Relaxed structures: Fm-3m BaF2(110) on C2/m SrBi2O4(100)

1 cell of BaF2(110) on 1 of SrBi2O4(100), with [1-10] along [010]; the film is strained by −0.3% and −1.9% in the plane and +1.1% along its normal. The learned potential PET-MAD placed the film on the substrate, for up to three pairs of terminations. DFT then relaxed up to 6 Å on each side of the interface, with the rest of the substrate held and the rest of the film rigid, and the same atoms of each slab alone.

The interface (9 Ba, 8 Bi, 18 F, 16 O and 4 Sr atoms), relaxed in r2SCAN+rVV10:
55
Lattice="4.3374 0 0 0 6.0357 0 0 0 50.4" pbc="T T F"
Bi 2.169 3.102 6.968
O 0.003 3.734 7.265
O 2.171 5.21 7.312
Bi 4.337 5.894 7.393
O 2.171 2.382 8.862
O 0.001 5.843 9.406
Sr 0.001 3.428 10.026
Sr 2.17 0.557 10.548
O 2.169 4.189 11.176
O 0 1.597 11.716
Bi 2.169 4.112 13.191
O 2.169 0.244 13.343
O 0 4.797 13.337
Bi 0 0.891 13.63
Bi 0 3.786 16.518
O 2.169 4.433 16.805
O 0 5.916 16.811
Bi 2.169 0.565 16.958
O 0 3.08 18.433
O 2.169 0.492 18.968
Sr 2.17 4.107 19.579
Sr 0.001 1.257 20.142
O 0.001 4.878 20.734
O 2.169 2.295 21.328
O 0.002 0.943 22.783
Bi 0.003 4.823 22.75
O 2.171 5.46 23.111
Bi 2.169 1.577 23.235
F 0.016 3.087 25.815
F 0.016 5.998 25.82
Ba 2.184 4.558 25.933
F 2.185 0.013 28.025
Ba 0.016 1.535 27.959
F 2.185 3.05 28.035
F 0.017 0.042 30.205
F 0.017 3.029 30.207
Ba 2.186 4.552 30.239
F 2.187 0.018 32.424
Ba 0.018 1.535 32.423
F 2.185 3.052 32.423
F 0.017 0.035 34.624
F 0.019 3.036 34.625
Ba 2.186 4.553 34.624
F 2.187 0.018 36.825
Ba 0.018 1.535 36.825
F 2.185 3.052 36.825
F 0.017 0.041 39.045
F 0.018 3.029 39.045
Ba 2.184 4.553 39.016
F 2.186 0.005 41.233
F 2.184 3.066 41.234
Ba 0.015 1.535 41.302
Ba 2.185 4.552 43.319
F 0.018 3.133 43.401
F 0.017 5.968 43.391

The strained slab of Fm-3m BaF2(110) alone (9 Ba and 18 F atoms), relaxed in r2SCAN+rVV10:
27
Lattice="4.3374 0 0 0 6.0357 0 0 0 30.72" pbc="T T F"
F 0.02 3.127 6.597
F 0.02 5.987 6.6
Ba 2.188 4.557 6.66
Ba 0.019 1.54 8.69
F 2.189 0.007 8.752
F 2.189 3.073 8.752
F 0.021 0.046 10.945
F 0.021 3.034 10.945
Ba 2.189 4.558 10.971
F 2.191 0.022 13.16
Ba 0.021 1.54 13.16
F 2.189 3.057 13.16
F 0.02 0.039 15.36
F 0.022 3.04 15.361
Ba 2.19 4.558 15.361
F 2.191 0.022 17.562
Ba 0.021 1.54 17.561
F 2.189 3.057 17.561
F 0.02 0.046 19.781
F 0.021 3.033 19.781
Ba 2.188 4.557 19.753
F 2.19 0.009 21.97
Ba 0.018 1.54 22.038
F 2.187 3.071 21.971
F 0.022 3.138 24.137
Ba 2.188 4.557 24.055
F 0.02 5.972 24.127
